Relaxed structures from a DFT study of an extra Cl atom in amorphous WSi2

They can include metastable forms, forms that only their symmetry keeps from distorting, and reference structures, such as a clean host or a free molecule. Many lattices were held, and may come from another functional. Learned potentials proposed many of the starting structures, and made any amorphous part.

A cell of the glass with one added Cl atom (1 Cl, 72 Si and 36 W atoms), relaxed in r2SCAN:
109
Lattice="11.4671 0.0241 0.0447 0.0233 11.587 -0.0918 0.0459 -0.0916 11.9189" pbc="T T T"
Si 9.021 9.486 -0.037
Si 2.493 5.352 0.064
Si 7.86 7.274 0.116
W 7.432 3.969 0.267
Si 4.099 9.996 0.419
Si 5.394 2.355 0.49
Si 4.958 4.945 0.451
Si 5.451 7.479 0.591
Si 3.376 0.686 0.76
W 10.287 3.267 0.784
Si 0.783 10.693 0.834
Si 11.47 5.658 0.983
Si 3.067 7.762 1.036
Si 7.856 1.696 1.261
Si 0.601 8.057 1.262
W 5.82 0.052 1.516
W 1.089 1.558 1.618
Si 2.238 3.799 1.884
Si 9.102 5.287 1.963
Si 7.492 9.736 1.973
W 9.236 7.826 2.138
Si 9.963 10.494 2.113
W 6.548 6.068 2.281
Si 10.153 1.343 2.523
Si 6.015 3.696 2.551
W 1.838 6.173 2.584
W 5.082 9.041 2.556
W 4.009 2.16 2.71
Si 4.214 6.769 3.006
W 11.427 3.992 3.147
W 8.488 3.16 3.154
Si 1.118 11.47 3.29
W 0.278 9.166 3.392
Si 6.502 1.521 3.452
Si 10.747 6.503 3.533
Si 4.7 11.407 3.641
Si 2.8 9.729 3.74
Si 3.696 4.319 3.761
Si 7.308 8.082 3.774
Si 1.82 2.342 3.939
Si 9.382 9.299 4.301
W 7.146 10.814 4.33
Si 8.46 5.216 4.622
Si 5.923 6.057 4.703
Si 8.671 1.151 4.871
Si 1.419 4.791 4.915
Si 1.023 7.18 4.924
Si 4.37 8.464 4.982
W 2.776 0.325 5.239
Si 10.456 2.979 5.174
W 3.457 6.196 5.361
Si 0.373 10.845 5.533
Cl 6.062 3.117 5.727
W 10.615 5.565 5.86
Si 6.672 9.065 6.025
Si 5.448 0.206 6.105
Si 1.024 1.953 6.246
W 2.057 8.929 6.224
Si 9.437 8.13 6.335
W 8.364 3.301 6.376
Si 8.575 10.723 6.439
W 7.521 6.499 6.53
Si 3.623 1.988 6.843
W 10.306 0.965 6.925
Si 3.176 4.33 6.971
Si 5.223 5.785 7.132
Si 0.822 4.21 7.167
Si 3.86 10.481 7.212
Si 0.135 7.463 7.251
W 4.887 8.163 7.463
W 1.749 0.131 7.83
Si 9.189 5.095 7.792
Si 2.791 6.885 7.781
W 10.782 9.895 7.769
W 5.908 2.133 7.985
Si 8.143 1.26 8.111
Si 6.982 4.525 8.234
W 7.791 9.078 8.259
Si 6.174 11.107 8.374
Si 10.013 2.976 8.611
Si 1.546 9.378 8.687
W 0.99 2.422 8.9
Si 4.712 4.136 9.039
W 11.19 5.532 9.005
Si 9.958 7.956 9.103
Si 3.517 1.774 9.25
W 2.386 4.851 9.319
Si 8.935 11.032 9.343
Si 11.126 0.401 9.433
Si 6.221 7.632 9.524
W 8.238 6.235 9.69
Si 4.444 9.305 9.845
Si 2.837 11.074 9.9
Si 1.326 6.92 10.213
Si 6.754 2.287 10.323
Si 6.162 5.322 10.431
Si 11.138 9.693 10.45
W 5.097 0.43 10.598
W 3.975 6.783 10.597
Si 9.071 2.335 10.722
Si 0.566 4.06 10.918
Si 9.771 4.97 11.094
W 2.037 9.058 11.126
Si 0.53 1.766 11.217
Si 7.528 -0.008 11.447
W 10.57 7.377 11.403
W 6.465 9.363 11.454
W 3.098 2.842 11.592
W 10.093 0.193 11.769

A cell of the glass after its guest was taken out (72 Si and 36 W atoms), relaxed in r2SCAN:
108
Lattice="11.4671 0.0241 0.0447 0.0233 11.587 -0.0918 0.0459 -0.0916 11.9189" pbc="T T T"
Si 2.48 5.324 0.127
Si 7.827 7.288 0.054
W 7.393 4.012 0.243
Si 4.072 10.03 0.432
Si 4.963 4.964 0.474
Si 5.428 7.495 0.527
Si 5.367 2.408 0.565
W 10.259 3.266 0.795
Si 3.395 0.709 0.874
Si 0.749 10.698 0.86
Si 11.459 5.649 0.967
Si 3.072 7.769 1.049
Si 0.596 8.064 1.236
Si 7.827 1.761 1.268
W 5.833 0.087 1.54
W 1.103 1.593 1.622
Si 9.096 5.297 1.949
Si 7.482 9.683 1.938
Si 2.401 3.873 2.07
W 9.295 7.841 2.069
Si 9.908 10.519 2.146
W 6.578 6.109 2.179
W 5.089 9.022 2.517
Si 10.165 1.377 2.551
W 1.776 6.247 2.572
Si 6.009 3.806 2.82
W 4.046 2.18 2.886
Si 4.236 6.696 3.033
W 11.464 4.014 3.131
W 8.479 3.177 3.192
Si 1.144 11.489 3.292
W 0.265 9.189 3.371
Si 6.549 1.525 3.508
Si 10.733 6.515 3.546
Si 4.711 11.335 3.643
Si 2.798 9.727 3.742
Si 7.318 7.999 3.781
Si 1.774 2.349 3.955
Si 9.386 9.266 4.302
W 7.205 10.789 4.271
Si 4.204 4.01 4.523
Si 8.501 5.16 4.649
Si 5.887 5.673 4.638
Si 8.729 1.133 4.838
Si 1.49 4.833 4.876
Si 1.022 7.196 4.93
Si 4.404 8.482 4.94
W 2.802 0.35 5.249
Si 10.547 2.966 5.176
W 3.447 6.286 5.363
Si 0.349 10.853 5.532
W 10.645 5.559 5.867
Si 5.574 0.343 5.999
Si 6.713 9.037 5.971
Si 4.101 2.313 6.243
W 2.049 8.949 6.231
Si 1.105 1.919 6.301
Si 9.452 8.1 6.334
W 8.456 3.245 6.405
W 7.495 6.489 6.449
Si 8.576 10.707 6.43
W 10.294 0.942 6.902
Si 3.15 4.453 6.935
Si 3.82 10.604 7.126
Si 0.827 4.16 7.157
Si 5.225 5.888 7.151
Si 0.142 7.453 7.273
W 4.888 8.297 7.436
W 1.656 0.084 7.845
Si 9.156 5.099 7.753
Si 2.813 6.948 7.804
W 10.754 9.875 7.786
Si 8.095 1.261 8.034
W 5.816 2 8.005
Si 6.942 4.392 8.068
W 7.775 9.06 8.255
Si 6.106 11.002 8.438
Si 9.963 2.962 8.58
Si 1.536 9.363 8.694
W 0.949 2.387 8.922
Si 4.683 4.1 8.898
W 11.172 5.51 9.002
Si 3.478 1.78 9.129
Si 9.917 7.934 9.099
W 2.363 4.816 9.295
Si 8.892 11.052 9.299
Si 11.077 0.384 9.464
Si 6.18 7.639 9.537
W 8.182 6.197 9.64
Si 4.384 9.298 9.894
Si 2.776 11.105 9.924
Si 1.297 6.915 10.181
Si 6.706 2.312 10.33
Si 6.092 5.256 10.352
Si 11.105 9.686 10.454
W 5.042 0.459 10.648
W 3.898 6.727 10.591
Si 9.034 2.353 10.728
Si 0.566 4.05 10.947
Si 9.734 4.947 11.073
W 2.001 9.054 11.138
Si 0.503 1.754 11.233
Si 7.511 0.049 11.433
W 10.502 7.357 11.392
W 6.453 9.414 11.449
W 3.036 2.801 11.645
W 10.068 0.206 11.804
Si 9.04 9.426 11.855

A cell of the glass after its guest was taken out (72 Si and 36 W atoms), relaxed in r2SCAN:
108
Lattice="11.4671 0.0241 0.0447 0.0233 11.587 -0.0918 0.0459 -0.0916 11.9189" pbc="T T T"
Si 7.814 7.139 0.126
W 7.478 4.029 0.222
Si 5.424 2.28 0.46
Si 3.957 9.99 0.565
W 10.273 3.227 0.745
Si 5.488 7.308 0.728
Si 0.292 5.525 0.753
Si 0.685 10.697 0.82
Si 3.421 0.881 0.882
Si 3.099 7.65 1.09
Si 7.921 1.764 1.18
Si 0.617 7.979 1.253
W 1.126 1.65 1.528
Si 5.162 4.362 1.487
W 5.725 0.055 1.586
Si 2.466 3.849 1.693
Si 9.216 5.335 1.822
Si 7.431 9.635 1.906
W 9.311 7.877 2.033
Si 9.84 10.513 2.123
Si 10.186 1.347 2.46
W 6.735 5.957 2.509
W 5.045 8.948 2.633
W 1.83 6.158 2.702
W 11.362 4.062 3.01
W 4.114 2.281 3.083
W 8.504 3.228 3.138
Si 4.276 6.654 3.24
Si 1.083 11.479 3.157
Si 6.662 1.497 3.294
W 0.225 9.177 3.343
Si 10.688 6.517 3.511
Si 2.742 9.677 3.726
Si 6.138 3.745 3.845
Si 7.355 8.084 3.79
Si 1.706 2.384 3.875
Si 4.76 11.254 3.861
Si 3.45 4.386 3.998
W 7.271 10.811 4.2
Si 9.407 9.285 4.363
Si 8.244 5.492 4.588
Si 8.831 1.171 4.732
Si 1.256 4.789 4.846
Si 0.949 7.201 4.944
Si 4.252 8.358 5.044
W 2.619 0.286 5.114
Si 10.366 3.071 5.146
Si 5.704 5.62 5.113
Si 0.231 10.864 5.472
Si 4.286 1.99 5.66
Si 6.603 1.077 5.846
W 10.443 5.597 5.792
W 3.319 6.112 5.781
Si 6.703 9.083 5.95
W 8.08 3.338 6.148
Si 1.094 2.035 6.208
W 1.97 8.995 6.232
Si 9.317 8.089 6.354
Si 8.532 10.782 6.465
W 7.326 6.562 6.699
W 10.269 1.051 6.876
Si 3.836 10.774 6.858
Si 3.914 3.822 7.059
Si 1.04 4.391 7.086
Si 11.49 7.46 7.292
W 4.882 8.503 7.447
W 1.56 0.061 7.713
Si 9.02 5.013 7.733
W 10.698 9.872 7.784
W 5.781 2.087 7.935
Si 4.88 6.055 7.923
Si 2.708 7.386 8.018
Si 8.128 1.424 8.111
Si 6.759 4.445 8.179
W 7.772 9.15 8.283
Si 5.95 10.946 8.332
Si 10.074 3.015 8.56
Si 3.472 1.368 8.73
W 1.058 2.504 8.735
W 2.655 5.072 8.825
Si 1.457 9.432 8.759
W 11.111 5.44 8.902
Si 9.87 7.895 9.11
Si 8.906 11.15 9.274
Si 11.121 0.444 9.376
Si 4.586 3.636 9.491
Si 6.259 7.667 9.546
W 8.166 6.126 9.7
Si 4.348 9.532 9.909
Si 2.584 11.204 10.082
Si 1.387 6.75 10.239
Si 6.748 2.274 10.276
Si 11.038 9.655 10.435
W 5.03 0.441 10.552
Si 9.069 2.361 10.644
Si 5.995 5.243 10.581
W 4.064 7.018 10.609
Si 0.918 4.244 10.706
W 2.845 2.575 11.018
Si 9.827 4.899 11.035
Si 0.408 1.885 11.099
W 1.938 9.03 11.19
W 10.503 7.315 11.406
Si 7.46 11.513 11.37
W 6.332 9.305 11.565
W 10.014 0.211 11.734
Si 3.639 4.821 11.67
Si 8.968 9.395 11.835

A cell of the glass after its guest was taken out (72 Si and 36 W atoms), relaxed in r2SCAN:
108
Lattice="11.4671 0.0241 0.0447 0.0233 11.587 -0.0918 0.0459 -0.0916 11.9189" pbc="T T T"
Si 7.793 7.147 0.12
W 7.45 4.048 0.224
Si 5.407 2.302 0.455
Si 3.961 10.015 0.547
Si 0.252 5.544 0.721
Si 5.449 7.324 0.7
W 10.26 3.255 0.753
Si 0.66 10.695 0.821
Si 3.416 0.876 0.869
Si 3.074 7.697 1.074
Si 7.885 1.795 1.203
Si 0.568 8.003 1.23
Si 5.085 4.415 1.428
W 1.131 1.663 1.497
W 5.733 0.083 1.593
Si 9.176 5.344 1.833
Si 2.51 3.895 1.855
Si 7.416 9.636 1.891
W 9.288 7.876 2.031
Si 9.795 10.541 2.163
Si 10.203 1.388 2.469
W 6.662 6.005 2.462
W 1.737 6.243 2.639
W 5.032 8.959 2.614
W 11.427 4.084 3.003
W 4.107 2.25 3.077
Si 1.083 11.496 3.134
W 8.484 3.251 3.162
Si 4.18 6.651 3.208
Si 6.646 1.524 3.344
W 0.211 9.198 3.329
Si 10.664 6.529 3.518
Si 6.085 3.815 3.638
Si 2.734 9.675 3.703
Si 7.329 8.078 3.771
Si 4.762 11.242 3.848
Si 1.725 2.394 3.87
W 7.292 10.816 4.189
Si 9.4 9.259 4.356
Si 8.253 5.384 4.614
Si 8.908 1.155 4.699
Si 3.845 3.987 4.744
Si 1.399 4.801 4.785
Si 0.975 7.2 4.922
Si 5.708 5.699 4.983
Si 4.257 8.378 5.016
W 2.614 0.277 5.105
Si 10.468 3.063 5.133
Si 0.23 10.847 5.455
Si 4.361 1.825 5.74
W 3.33 6.163 5.743
W 10.492 5.579 5.786
Si 6.715 1.09 5.867
Si 6.71 9.08 5.938
Si 1.122 2.04 6.203
W 1.964 9.011 6.222
W 8.252 3.251 6.265
Si 9.311 8.061 6.344
Si 8.523 10.78 6.472
W 7.308 6.525 6.665
W 10.308 1.024 6.85
Si 3.827 10.769 6.863
Si 1.026 4.402 7.052
Si 3.961 3.724 7.174
Si 11.5 7.466 7.272
W 4.881 8.509 7.429
W 1.554 0.07 7.712
Si 9.045 5.075 7.73
W 10.686 9.869 7.768
Si 4.89 6.051 7.894
W 5.77 2.074 7.953
Si 2.715 7.384 7.989
Si 8.124 1.325 8.08
Si 6.797 4.42 8.184
W 7.763 9.128 8.273
Si 5.937 10.913 8.353
Si 10.007 3.023 8.478
W 1.041 2.509 8.732
Si 1.444 9.433 8.742
Si 3.455 1.38 8.759
W 2.671 5.065 8.791
W 11.129 5.462 8.895
Si 9.87 7.892 9.089
Si 8.899 11.1 9.309
Si 11.098 0.454 9.37
Si 6.242 7.666 9.54
Si 4.606 3.633 9.589
W 8.15 6.133 9.695
Si 4.338 9.527 9.899
Si 2.575 11.188 10.066
Si 1.378 6.769 10.205
Si 6.757 2.249 10.29
Si 11.024 9.661 10.42
W 5.02 0.426 10.562
Si 9.08 2.395 10.638
Si 5.975 5.271 10.589
W 4.036 7.028 10.579
Si 0.92 4.252 10.694
W 2.831 2.581 11.028
Si 9.815 4.91 11.024
Si 0.378 1.908 11.089
W 1.922 9.039 11.168
W 10.476 7.328 11.385
Si 7.435 -0.054 11.482
W 6.324 9.318 11.553
W 10.004 0.218 11.733
Si 3.457 4.881 11.706
Si 8.964 9.406 11.839

A cell of the glass after its guest was taken out (72 Si and 36 W atoms), relaxed in r2SCAN:
108
Lattice="11.4671 0.0241 0.0447 0.0233 11.587 -0.0918 0.0459 -0.0916 11.9189" pbc="T T T"
Si 7.796 7.189 0.127
W 7.461 4.028 0.218
Si 5.232 2.491 0.348
Si 3.964 10.047 0.52
W 10.281 3.276 0.693
Si 0.277 5.55 0.747
Si 5.451 7.29 0.672
Si 0.652 10.695 0.844
Si 3.408 0.911 0.928
Si 7.894 1.763 1.135
Si 3.098 7.723 1.081
Si 0.618 7.997 1.246
W 5.707 0.111 1.545
W 1.082 1.632 1.569
Si 2.536 3.702 1.681
Si 9.229 5.362 1.825
Si 7.412 9.627 1.872
W 9.323 7.896 2.039
Si 5.89 3.895 2.23
Si 9.782 10.544 2.197
W 6.766 6.128 2.419
Si 10.159 1.422 2.458
W 1.897 6.101 2.621
W 5.047 8.996 2.583
W 11.364 4.074 3.005
W 8.42 3.267 3.108
Si 4.336 6.653 3.089
W 4.128 2.238 3.153
Si 1.095 11.477 3.18
Si 6.698 1.46 3.271
W 0.232 9.173 3.338
Si 10.709 6.54 3.51
Si 2.759 9.703 3.706
Si 7.363 8.114 3.806
Si 1.712 2.398 3.892
Si 3.501 4.424 3.866
Si 4.793 11.244 3.859
W 7.309 10.801 4.177
Si 9.437 9.258 4.378
Si 6.223 3.338 4.635
Si 8.287 5.441 4.569
Si 8.904 1.151 4.696
Si 1.304 4.777 4.821
Si 5.717 5.614 4.925
Si 1.002 7.181 4.915
Si 4.271 8.346 4.982
W 2.65 0.289 5.119
Si 10.434 3.076 5.124
Si 0.259 10.862 5.459
W 3.327 6.127 5.696
Si 6.658 1.104 5.828
Si 4.244 1.998 5.788
W 10.477 5.592 5.79
Si 6.697 9.108 5.94
Si 1.125 2.04 6.215
W 8.214 3.276 6.216
W 1.981 9 6.193
Si 9.311 8.055 6.354
Si 8.547 10.768 6.462
W 7.315 6.526 6.634
W 10.305 1.046 6.842
Si 3.839 10.776 6.87
Si 3.862 3.856 7.055
Si 1.042 4.392 7.08
Si 11.504 7.48 7.269
W 4.878 8.485 7.41
W 1.556 0.063 7.713
Si 9.029 5.069 7.735
Si 4.891 6.018 7.765
W 10.694 9.876 7.775
W 5.767 2.052 7.962
Si 2.716 7.378 7.966
Si 8.113 1.332 8.083
Si 6.789 4.426 8.205
W 7.755 9.119 8.266
Si 5.943 10.935 8.342
Si 10.023 3.017 8.501
W 1.044 2.497 8.735
Si 1.463 9.437 8.734
Si 3.458 1.404 8.775
W 2.66 5.095 8.82
W 11.121 5.466 8.901
Si 9.874 7.903 9.102
Si 8.883 11.093 9.309
Si 11.077 0.465 9.36
Si 4.606 3.709 9.524
Si 6.21 7.66 9.512
W 8.143 6.162 9.69
Si 4.327 9.519 9.884
Si 2.56 11.234 10.06
Si 1.336 6.788 10.216
Si 6.757 2.207 10.292
Si 11.03 9.67 10.42
W 5.021 0.418 10.576
Si 9.075 2.376 10.621
Si 5.959 5.298 10.619
W 4.005 7.033 10.582
Si 0.726 4.12 10.694
Si 9.771 4.937 11.017
Si 0.463 1.813 11.11
W 2.884 2.63 11.08
W 1.928 9.066 11.173
W 10.502 7.329 11.405
Si 7.463 11.507 11.37
W 6.319 9.312 11.529
Si 2.823 5.096 11.617
W 10.014 0.216 11.745
Si 8.973 9.401 11.854

A cell of the glass with one added Cl atom (1 Cl, 72 Si and 36 W atoms), relaxed in r2SCAN:
109
Lattice="11.6974 -0.0745 -0.1425 -0.0746 11.8536 -0.1595 -0.1432 -0.1586 11.5846" pbc="T T T"
W 6.946 0.341 -0.055
W 10.74 3.074 -0.064
Si 1.465 11.276 -0.102
W 3.995 10.675 0.017
W 4.32 4.15 0.164
W 1.525 5.331 0.191
Si 6.608 2.977 0.279
Si 6.298 5.609 0.274
W 11.379 7.797 0.49
Si 10.405 10.181 0.586
W 5.499 7.951 0.704
Si 9.201 1.071 0.812
W 8.498 6.572 1.149
W 2.917 1.509 1.153
Si 7.628 9.076 1.22
Si 10.816 5.305 1.277
W 2.533 8.192 1.251
W 11.634 0.445 1.562
Si 0.983 2.995 1.622
Si 8.599 3.944 1.637
Si 3.807 6.113 1.713
Si 5.115 0.462 1.818
Si 4.89 2.81 2.167
Si 9.806 8.448 2.306
Si 4.545 9.431 2.34
Si 0.543 9.764 2.342
W 7.255 1.795 2.41
Si 10.395 2.473 2.432
Si 1.231 6.35 2.447
W 8.723 10.948 2.418
W 2.663 11.107 2.414
W 2.809 4.091 2.736
Si 6.544 7.405 2.825
Si 6.447 11.133 3.375
Si 1.538 1.288 3.467
Si 8.383 5.989 3.627
W 10.855 6.246 3.691
Si 10.841 -0.11 3.824
Si 2.822 8.216 3.751
Si 6.6 3.533 4.043
W 9.157 3.633 4.225
Si 0.751 4.428 4.203
Si 8.223 9.407 4.306
W 10.715 9.334 4.438
Si 8.485 0.906 4.45
Si 4.02 2.898 4.617
Si 3.055 5.781 4.597
Si 1.566 10.32 4.623
Si 3.428 0.51 4.804
W 4.469 10.022 4.767
W 5.858 1.259 4.916
Si 5.496 5.477 4.86
Si 0.871 7.734 5.128
W 6.9 7.569 5.224
Si 10.93 2.122 5.259
Si 9.411 7.497 5.5
Si 4.449 7.605 5.53
W 1.728 2.451 5.68
Si 7.834 2.665 6.026
Si 7.74 5.101 5.964
Si 10.321 5.204 5.996
Si 9.394 10.845 6.062
Si 6.684 9.948 6.155
W 0.087 -0.071 6.272
W 1.254 5.603 6.441
Si 3.234 4.143 6.676
Si 5.087 11.639 6.712
W 2.548 11.385 6.84
Si 11.132 9.197 6.897
W 7.739 0.507 7.088
Si 5.499 2.33 7.102
Si 5.398 4.86 7.162
Si 3.601 9.198 7.159
Si 0.078 3.629 7.41
Si 10.142 1.348 7.452
Si 3.364 6.77 7.541
W 8.642 6.494 7.747
Si 3.359 1.764 7.813
Si 6.501 8.042 7.813
Si 0.981 1.488 8.001
Si 11.152 6.652 7.993
W 7.274 3.572 8.236
W 1.411 8.306 8.218
Si 9.638 4.195 8.264
Si 0.88 10.801 8.55
W 10.086 10.87 8.496
W 6.748 10.61 8.635
Si 8.707 8.835 8.672
Si 4.213 10.916 8.975
Si 6.476 1.349 9.284
W 4.522 8.394 9.332
Cl 3.871 4.055 9.411
W 5.365 5.937 9.419
W 8.953 1.076 9.712
Si 0.273 4.171 9.673
W 2.407 0.691 9.853
Si 7.744 5.656 10.005
Si 0.753 6.913 10.154
Si -0.161 9.338 10.201
W 10.203 5.546 10.337
Si 11.483 0.812 10.379
Si 8.432 3.455 10.514
Si 2.28 8.983 10.48
Si 8.581 10.51 10.537
Si 9.11 7.855 10.804
Si 3.299 6.586 10.925
Si 6.086 9.66 10.872
Si 4.587 1.306 10.952
Si 1.643 2.749 10.971

A cell of the glass after its guest was taken out (72 Si and 36 W atoms), relaxed in r2SCAN:
108
Lattice="11.6974 -0.0745 -0.1425 -0.0746 11.8536 -0.1595 -0.1432 -0.1586 11.5846" pbc="T T T"
W 6.952 0.372 -0.058
W 10.752 3.09 -0.105
Si 1.456 11.28 -0.13
W 4.234 3.989 0.046
W 4.018 10.738 0.02
Si 6.594 2.99 0.247
W 1.541 5.319 0.167
Si 6.151 5.583 0.175
W 11.354 7.78 0.533
Si 10.388 10.174 0.602
W 5.472 7.938 0.684
Si 9.211 1.087 0.803
W 8.459 6.551 1.128
W 2.904 1.488 1.162
W 2.588 8.131 1.187
Si 7.602 9.047 1.247
Si 10.814 5.294 1.276
W 11.631 0.464 1.545
Si 1.004 3.018 1.594
Si 3.845 6.007 1.606
Si 8.564 3.971 1.667
Si 5.121 0.485 1.866
Si 4.88 2.85 2.128
Si 9.768 8.432 2.317
Si 4.543 9.441 2.326
Si 0.551 9.733 2.326
W 7.259 1.827 2.401
Si 10.401 2.512 2.391
W 8.713 10.941 2.419
W 2.645 11.086 2.399
Si 1.269 6.344 2.452
W 2.804 4.087 2.775
Si 6.501 7.35 2.81
Si 6.437 11.123 3.367
Si 1.525 1.275 3.462
Si 8.363 5.976 3.624
Si 10.771 11.725 3.647
W 10.847 6.246 3.665
Si 2.829 8.171 3.709
Si 6.585 3.538 4.062
W 9.166 3.637 4.22
Si 0.717 4.405 4.214
Si 8.216 9.404 4.311
Si 8.487 0.923 4.431
W 10.719 9.32 4.441
Si 1.594 10.286 4.622
Si 4.033 2.904 4.672
Si 3.004 5.785 4.655
Si 3.433 0.514 4.78
W 4.438 10.017 4.757
W 5.877 1.242 4.92
Si 5.458 5.428 4.972
Si 0.877 7.698 5.11
Si 10.948 2.096 5.216
W 6.874 7.552 5.209
Si 9.398 7.491 5.486
Si 4.428 7.586 5.553
W 1.741 2.443 5.661
Si 7.855 2.695 6.046
Si 7.698 5.105 5.99
Si 10.296 5.22 6.01
Si 9.403 10.852 6.045
W 0.034 11.763 6.094
Si 6.684 9.924 6.159
W 1.22 5.588 6.492
Si 5.11 11.608 6.705
W 2.569 11.423 6.836
Si 11.077 9.141 6.926
Si 3.065 4.082 7.008
W 7.739 0.521 7.073
Si 5.525 2.294 7.128
Si 3.603 9.194 7.158
Si 5.224 4.774 7.307
Si 10.15 1.345 7.412
Si -0.014 3.564 7.361
Si 3.369 6.744 7.643
W 8.666 6.505 7.744
Si 6.533 8.04 7.8
Si 3.36 1.833 7.853
Si 0.972 1.485 7.981
Si 11.184 6.647 8.041
W 1.424 8.335 8.249
W 7.248 3.611 8.255
Si 9.623 4.195 8.299
Si 0.9 10.813 8.531
W 10.1 10.89 8.49
W 6.765 10.606 8.638
Si 8.734 8.844 8.677
Si 4.227 10.977 8.958
Si 6.52 1.351 9.277
W 4.589 8.497 9.329
W 5.465 6.083 9.355
Si 0.335 4.287 9.57
W 8.995 1.105 9.703
W 2.422 0.74 9.852
Si 7.779 5.743 10.056
Si 0.82 7 10.227
Si -0.136 9.378 10.234
Si 11.512 0.829 10.368
W 10.234 5.559 10.35
Si 8.428 3.501 10.517
Si 2.35 9.008 10.468
Si 8.605 10.553 10.54
Si 3.391 6.36 10.764
Si 9.116 7.865 10.816
Si 4.611 1.324 10.939
Si 1.664 2.785 10.932
Si 6.125 9.687 10.912

A cell of the glass after its guest was taken out (72 Si and 36 W atoms), relaxed in r2SCAN:
108
Lattice="11.6974 -0.0745 -0.1425 -0.0746 11.8536 -0.1595 -0.1432 -0.1586 11.5846" pbc="T T T"
W 6.936 0.373 -0.083
Si 1.482 11.298 -0.141
W 10.626 3.049 -0.036
W 3.996 10.664 -0.001
W 4.383 4.191 0.072
W 1.52 5.295 0.158
Si 6.394 5.613 0.203
Si 6.632 3.007 0.307
W 11.42 7.794 0.489
Si 10.425 10.186 0.58
W 5.533 7.928 0.655
Si 9.18 1.066 0.829
W 2.966 1.533 1.053
W 8.556 6.575 1.137
W 2.585 8.146 1.236
Si 10.826 5.299 1.264
Si 7.594 9.027 1.31
Si 1.066 3.001 1.365
Si 8.63 3.928 1.637
W -0.008 0.552 1.68
Si 3.851 6.061 1.742
Si 5.115 0.484 1.772
Si 4.884 2.845 2.142
Si 9.829 8.449 2.293
Si 4.57 9.423 2.317
Si 0.581 9.793 2.325
W 7.244 1.784 2.426
Si 10.474 2.492 2.44
Si 1.259 6.306 2.435
W 8.712 10.949 2.408
W 2.694 11.145 2.391
W 2.783 4.039 2.772
Si 6.403 7.145 2.834
Si 1.644 1.479 3.359
Si 6.433 11.125 3.352
Si 8.371 5.975 3.64
W 10.844 6.249 3.665
Si 2.851 8.16 3.741
Si 10.873 -0.114 3.777
Si 6.618 3.539 4.033
W 9.164 3.618 4.207
Si 0.734 4.441 4.231
Si 8.221 9.408 4.296
Si 8.525 0.941 4.448
Si 5.476 5.558 4.443
W 10.719 9.346 4.434
Si 3.042 5.756 4.642
Si 1.61 10.302 4.601
W 4.455 10.016 4.746
Si 3.427 0.546 4.765
Si 4.066 3.038 4.801
W 5.874 1.26 4.891
Si 0.864 7.747 5.116
Si 10.951 2.125 5.206
W 6.885 7.62 5.241
Si 9.396 7.493 5.481
Si 4.465 7.579 5.59
W 1.71 2.511 5.711
Si 7.811 2.757 6.047
Si 7.453 5.165 5.998
Si 10.25 5.192 5.983
Si 9.36 10.86 6.043
Si 6.663 9.978 6.148
W 0.062 -0.062 6.246
W 1.224 5.627 6.445
Si 5.071 11.675 6.696
W 2.536 11.4 6.784
Si 11.062 9.14 6.903
Si 5.428 2.481 6.984
Si 3.206 4.183 6.972
W 7.678 0.562 7.058
Si 3.576 9.205 7.139
Si 10.109 1.347 7.431
Si 0.112 3.691 7.467
Si 3.384 6.737 7.6
W 8.601 6.484 7.717
Si 3.337 1.794 7.78
Si 6.49 8.083 7.785
Si 0.954 1.475 7.972
Si 11.153 6.596 7.982
Si 9.577 4.173 8.228
W 1.399 8.294 8.198
W 7.132 3.66 8.254
Si 0.862 10.779 8.482
W 10.068 10.872 8.47
W 6.743 10.625 8.627
Si 8.701 8.83 8.682
Si 4.217 10.954 8.949
Si 4.569 3.947 8.995
Si 6.509 1.366 9.264
W 4.506 8.472 9.309
W 5.512 6.094 9.474
W 8.968 1.071 9.694
W 2.42 0.675 9.795
Si 0.238 3.843 9.802
Si 7.84 5.724 10.013
Si 0.771 6.886 10.127
Si -0.153 9.341 10.184
W 10.268 5.477 10.311
Si 11.533 0.905 10.357
Si 8.379 3.46 10.471
Si 2.27 8.958 10.486
Si 8.593 10.537 10.544
Si 2.302 2.955 10.656
Si 9.191 7.825 10.774
Si 4.603 1.401 10.856
Si 3.353 6.511 10.872
Si 6.119 9.663 10.871
